Relaxed structures: I4/mcm Zr2Ni(110) on P63/mmc MoSe2(0001)

3 cells of Zr2Ni(110) on 7 of MoSe2(0001), with [1-1-3] along [5-4-10]; the film is strained by −3.4% and −4.0% in the plane and +5.1% along its normal. The learned potential PET-MAD placed the film on the substrate, for up to three pairs of terminations. DFT then relaxed up to 6 Å on each side of the interface, with the rest of the substrate held and the rest of the film rigid, and the same atoms of each slab alone.

The interface (28 Mo, 18 Ni, 56 Se and 36 Zr atoms), relaxed in r2SCAN+rVV10:
138
Lattice="-1.655 8.5995 0 -6.6199 -5.733 0 0 0 51.2" pbc="T T F"
Se -6.615 -1.911 6.615
Se -3.305 -1.911 6.615
Se -4.96 0.955 6.615
Se -1.65 0.955 6.615
Se -6.615 3.822 6.615
Se -3.305 3.822 6.615
Se -1.65 6.688 6.615
Mo -6.617 -3.823 8.27
Mo -4.962 -0.956 8.27
Mo -1.652 -0.956 8.27
Mo -6.617 1.91 8.27
Mo -3.307 1.91 8.27
Mo -4.962 4.777 8.27
Mo -1.652 4.777 8.27
Se -6.617 -1.912 9.919
Se -3.307 -1.912 9.919
Se -4.962 0.954 9.919
Se -1.653 0.954 9.919
Se -6.617 3.821 9.919
Se -3.308 3.821 9.919
Se -1.653 6.687 9.919
Se -6.62 -3.822 13.203
Se -4.965 -0.955 13.203
Se -1.655 -0.956 13.203
Se -6.62 1.911 13.203
Se -3.31 1.911 13.203
Se -4.965 4.777 13.203
Se -1.655 4.777 13.203
Mo -6.62 -1.911 14.863
Mo -3.31 -1.911 14.863
Mo -4.965 0.956 14.863
Mo -1.655 0.955 14.863
Mo -6.62 3.822 14.863
Mo -3.31 3.822 14.863
Mo -1.655 6.689 14.863
Se -6.62 -3.822 16.522
Se -4.965 -0.955 16.522
Se -1.655 -0.956 16.522
Se -6.62 1.911 16.522
Se -3.31 1.911 16.522
Se -4.965 4.777 16.522
Se -1.655 4.777 16.522
Se -6.62 -1.911 19.766
Se -3.31 -1.911 19.766
Se -4.965 0.956 19.766
Se -1.655 0.955 19.766
Se -6.62 3.822 19.766
Se -3.31 3.822 19.766
Se -1.655 6.689 19.766
Mo -6.62 -3.822 21.426
Mo -4.965 -0.955 21.426
Mo -1.655 -0.956 21.426
Mo -6.62 1.911 21.426
Mo -3.31 1.911 21.426
Mo -4.965 4.777 21.426
Mo -1.655 4.777 21.426
Se -6.62 -1.911 23.085
Se -3.31 -1.911 23.085
Se -4.965 0.956 23.085
Se -1.655 0.955 23.085
Se -6.62 3.822 23.085
Se -3.31 3.822 23.085
Se -1.655 6.689 23.085
Se -6.658 -3.826 26.298
Se -1.681 -0.971 26.294
Se -5.011 -0.94 26.275
Se -6.61 1.891 26.251
Se -3.349 1.877 26.271
Se -4.986 4.772 26.294
Se -1.688 4.76 26.296
Mo -6.624 -1.891 27.943
Mo -3.394 -1.882 27.93
Mo -1.726 0.945 27.939
Mo -3.348 3.739 27.935
Mo -6.644 3.762 27.913
Mo -1.608 6.704 27.916
Mo -4.989 0.947 27.964
Se -6.646 -3.846 29.587
Se -1.677 -1.029 29.591
Se -4.995 4.772 29.59
Se -1.72 4.796 29.587
Se -4.989 -0.966 29.722
Se -6.65 1.917 29.695
Se -3.322 1.909 29.724
Zr -4.956 0.972 31.793
Zr -3.25 5.735 31.944
Zr -7.003 -1.032 31.965
Zr -2.043 0.156 31.993
Zr -5.491 3.969 32.125
Zr -6.621 -3.832 32.265
Zr -7.664 1.875 33.297
Zr -4.291 -1.828 33.37
Zr -2.723 2.933 33.356
Ni -1.844 -1.397 34.291
Ni -3.525 0.53 34.264
Ni -5.18 2.42 34.288
Ni -1.848 5.292 34.281
Ni -5.161 -4.259 34.428
Ni -6.832 -2.339 34.413
Zr -5.989 0.046 35.108
Zr -1.062 0.957 35.178
Zr -4.311 4.84 35.175
Zr -5.421 -2.805 36.717
Zr -3.26 -0.92 36.708
Zr -3.764 1.964 36.705
Zr -6.555 2.887 36.7
Zr -1.62 3.846 36.722
Zr -2.102 6.736 36.711
Zr -5.996 0.036 38.236
Zr -1.031 0.991 38.236
Zr -4.341 4.813 38.236
Ni -5.168 -4.265 39.109
Ni -6.823 -2.352 39.107
Ni -1.858 -1.397 39.107
Ni -3.513 0.513 39.109
Ni -5.168 2.425 39.107
Ni -1.858 5.29 39.109
Zr -4.341 -1.874 39.989
Zr -7.651 1.948 39.989
Zr -2.686 2.903 39.989
Zr -6.566 -3.798 41.546
Zr -4.911 0.979 41.546
Zr -3.256 5.757 41.546
Zr -7.085 -0.904 41.552
Zr -2.12 0.052 41.552
Zr -5.43 3.874 41.552
Zr -4.345 -1.875 42.979
Zr -7.655 1.947 42.979
Zr -2.69 2.903 42.979
Ni -5.171 -4.259 43.905
Ni -6.829 -2.349 43.904
Ni -1.864 -1.394 43.904
Ni -3.516 0.518 43.905
Ni -5.174 2.428 43.904
Ni -1.861 5.296 43.905
Zr -5.995 0.041 44.621
Zr -1.03 0.996 44.621
Zr -4.34 4.818 44.621

The strained slab of I4/mcm Zr2Ni(110) alone (18 Ni and 36 Zr atoms), relaxed in r2SCAN+rVV10:
54
Lattice="-1.655 8.5995 0 -6.6199 -5.733 0 0 0 25.6" pbc="T T F"
Zr -6.658 -3.844 6.509
Zr -7.035 -0.878 6.508
Zr -2.07 0.077 6.508
Zr -5.003 0.934 6.509
Zr -5.38 3.899 6.508
Zr -3.348 5.711 6.509
Zr -4.364 -1.884 7.77
Zr -7.674 1.938 7.77
Zr -2.709 2.894 7.77
Ni -5.191 -4.273 8.769
Ni -6.847 -2.362 8.797
Ni -1.882 -1.406 8.797
Ni -3.536 0.505 8.77
Ni -5.192 2.416 8.797
Ni -1.881 5.282 8.77
Zr -6.019 0.027 9.604
Zr -1.054 0.982 9.604
Zr -4.364 4.804 9.604
Zr -5.445 -2.829 11.152
Zr -3.283 -0.94 11.152
Zr -3.79 1.948 11.152
Zr -6.593 2.882 11.152
Zr -1.628 3.837 11.152
Zr -2.135 6.726 11.152
Zr -6.018 0.027 12.683
Zr -1.053 0.982 12.683
Zr -4.363 4.804 12.683
Ni -5.191 -4.274 13.556
Ni -6.845 -2.361 13.554
Ni -1.88 -1.406 13.554
Ni -3.536 0.504 13.556
Ni -5.19 2.416 13.554
Ni -1.881 5.281 13.556
Zr -4.364 -1.883 14.435
Zr -7.673 1.939 14.435
Zr -2.709 2.894 14.435
Zr -6.588 -3.807 15.992
Zr -7.107 -0.912 15.998
Zr -2.142 0.043 15.998
Zr -4.933 0.97 15.992
Zr -5.452 3.865 15.998
Zr -3.278 5.747 15.992
Zr -4.367 -1.884 17.425
Zr -7.677 1.938 17.425
Zr -2.712 2.894 17.425
Ni -5.193 -4.268 18.351
Ni -6.851 -2.358 18.351
Ni -1.886 -1.403 18.351
Ni -3.538 0.509 18.351
Ni -5.196 2.419 18.351
Ni -1.883 5.287 18.351
Zr -6.017 0.032 19.068
Zr -1.052 0.987 19.068
Zr -4.362 4.809 19.068

The interface (28 Mo, 18 Ni, 56 Se and 36 Zr atoms), relaxed in r2SCAN+rVV10:
138
Lattice="-1.655 8.5995 0 -6.6199 -5.733 0 0 0 51.2" pbc="T T F"
Se -6.615 -1.911 6.737
Se -3.305 -1.911 6.737
Se -4.96 0.955 6.737
Se -1.65 0.955 6.737
Se -6.615 3.822 6.737
Se -3.305 3.822 6.737
Se -1.65 6.688 6.737
Mo -6.617 -3.823 8.391
Mo -4.962 -0.956 8.391
Mo -1.652 -0.956 8.391
Mo -6.617 1.91 8.391
Mo -3.307 1.91 8.391
Mo -4.962 4.777 8.391
Mo -1.652 4.777 8.391
Se -6.617 -1.912 10.04
Se -3.307 -1.912 10.04
Se -4.962 0.954 10.04
Se -1.653 0.954 10.04
Se -6.617 3.821 10.04
Se -3.308 3.821 10.04
Se -1.653 6.687 10.04
Se -6.62 -3.822 13.325
Se -4.965 -0.955 13.325
Se -1.655 -0.956 13.325
Se -6.62 1.911 13.325
Se -3.31 1.911 13.325
Se -4.965 4.777 13.325
Se -1.655 4.777 13.325
Mo -6.62 -1.911 14.985
Mo -3.31 -1.911 14.985
Mo -4.965 0.956 14.985
Mo -1.655 0.955 14.985
Mo -6.62 3.822 14.985
Mo -3.31 3.822 14.985
Mo -1.655 6.689 14.985
Se -6.62 -3.822 16.644
Se -4.965 -0.955 16.644
Se -1.655 -0.956 16.644
Se -6.62 1.911 16.644
Se -3.31 1.911 16.644
Se -4.965 4.777 16.644
Se -1.655 4.777 16.644
Se -6.62 -1.911 19.888
Se -3.31 -1.911 19.888
Se -4.965 0.956 19.888
Se -1.655 0.955 19.888
Se -6.62 3.822 19.888
Se -3.31 3.822 19.888
Se -1.655 6.689 19.888
Mo -6.62 -3.822 21.547
Mo -4.965 -0.955 21.547
Mo -1.655 -0.956 21.547
Mo -6.62 1.911 21.547
Mo -3.31 1.911 21.547
Mo -4.965 4.777 21.547
Mo -1.655 4.777 21.547
Se -6.62 -1.911 23.207
Se -3.31 -1.911 23.207
Se -4.965 0.956 23.207
Se -1.655 0.955 23.207
Se -6.62 3.822 23.207
Se -3.31 3.822 23.207
Se -1.655 6.689 23.207
Se -6.618 -3.832 26.348
Se -1.64 -0.947 26.339
Se -6.64 1.92 26.337
Se -4.972 -0.948 26.382
Se -3.308 1.933 26.368
Se -4.952 4.755 26.372
Se -1.682 4.765 26.365
Mo -6.675 -1.949 28.007
Mo -3.25 -1.931 27.993
Mo -4.989 1.03 28.003
Mo -1.648 0.957 28.005
Mo -6.626 3.813 28.017
Mo -1.657 6.68 28.002
Mo -3.31 3.82 28.057
Se -4.967 -0.949 29.573
Se -6.623 -3.826 29.714
Se -1.645 -0.959 29.686
Se -6.632 1.919 29.716
Se -3.305 1.851 29.729
Se -5.016 4.816 29.743
Se -1.612 4.794 29.748
Zr -3.398 3.792 31.717
Zr -1.71 8.535 31.925
Zr -4.996 -1.006 32.229
Ni -5.877 -3.44 32.721
Ni -4.156 1.45 32.708
Ni -5.836 3.285 32.709
Ni -0.941 4.235 32.672
Ni -2.562 6.144 32.746
Ni -2.494 -0.521 32.778
Zr -1.727 1.905 33.626
Zr -6.685 0.907 33.699
Zr -5.024 5.637 33.674
Zr -5.602 -4.837 35.091
Zr -6.12 -1.939 35.132
Zr -1.154 -0.997 35.09
Zr -3.937 -0.064 35.145
Zr -4.47 2.821 35.081
Zr -2.283 4.731 35.077
Zr -1.724 1.867 36.642
Zr -6.688 0.916 36.668
Zr -5.021 5.667 36.669
Ni -5.857 -3.395 37.522
Ni -2.547 -0.527 37.52
Ni -4.202 1.382 37.522
Ni -5.856 3.295 37.52
Ni -0.892 4.251 37.52
Ni -2.547 6.16 37.522
Zr -5.029 -1.005 38.39
Zr -0.064 -0.05 38.39
Zr -3.374 3.773 38.39
Zr -4.474 -3.866 39.929
Zr -2.277 -1.965 39.928
Zr -2.819 0.911 39.929
Zr -5.587 1.857 39.928
Zr -0.622 2.813 39.928
Zr -1.164 5.689 39.929
Zr -5.031 -1.003 41.487
Zr -0.066 -0.047 41.487
Zr -3.376 3.775 41.487
Ni -5.856 -3.391 42.297
Ni -2.547 -0.526 42.298
Ni -4.201 1.387 42.297
Ni -5.857 3.296 42.298
Ni -0.892 4.252 42.298
Ni -2.546 6.165 42.297
Zr -3.376 -2.912 43.338
Zr -6.686 0.91 43.338
Zr -1.721 1.865 43.338
Zr -5.645 -4.87 44.546
Zr -6.076 -1.904 44.548
Zr -1.111 -0.949 44.548
Zr -3.99 -0.092 44.546
Zr -4.421 2.873 44.548
Zr -2.335 4.686 44.546

The strained slab of I4/mcm Zr2Ni(110) alone (18 Ni and 36 Zr atoms), relaxed in r2SCAN+rVV10:
54
Lattice="-1.655 8.5995 0 -6.6199 -5.733 0 0 0 25.6" pbc="T T F"
Zr -5.032 -1.008 6.594
Zr -0.067 -0.053 6.594
Zr -3.377 3.769 6.594
Ni -5.86 -3.397 7.214
Ni -2.55 -0.531 7.217
Ni -4.205 1.38 7.214
Ni -5.86 3.291 7.217
Ni -0.895 4.247 7.217
Ni -2.55 6.158 7.214
Zr -3.378 -2.92 8.183
Zr -6.688 0.902 8.183
Zr -1.723 1.857 8.183
Zr -5.605 -4.848 9.619
Zr -6.115 -1.949 9.618
Zr -1.15 -0.993 9.617
Zr -3.95 -0.07 9.619
Zr -4.46 2.829 9.618
Zr -2.295 4.707 9.619
Zr -3.377 -2.92 11.185
Zr -6.687 0.902 11.185
Zr -1.722 1.857 11.185
Ni -5.86 -3.4 12.044
Ni -2.549 -0.531 12.042
Ni -4.205 1.378 12.044
Ni -5.859 3.291 12.042
Ni -0.894 4.246 12.042
Ni -2.55 6.155 12.044
Zr -5.032 -1.01 12.912
Zr -0.067 -0.054 12.912
Zr -3.377 3.768 12.912
Zr -2.28 -1.97 14.45
Zr -5.589 1.853 14.45
Zr -0.625 2.808 14.45
Zr -4.476 -3.871 14.451
Zr -2.821 0.907 14.451
Zr -1.166 5.684 14.451
Zr -5.034 -1.008 16.009
Zr -0.069 -0.052 16.009
Zr -3.379 3.77 16.009
Ni -5.858 -3.395 16.819
Ni -2.55 -0.53 16.82
Ni -4.203 1.382 16.819
Ni -5.86 3.292 16.82
Ni -0.895 4.247 16.82
Ni -2.548 6.16 16.819
Zr -3.379 -2.917 17.86
Zr -6.689 0.905 17.86
Zr -1.724 1.86 17.86
Zr -5.648 -4.874 19.068
Zr -6.079 -1.909 19.07
Zr -1.114 -0.953 19.07
Zr -3.993 -0.097 19.068
Zr -4.424 2.869 19.07
Zr -2.338 4.681 19.068
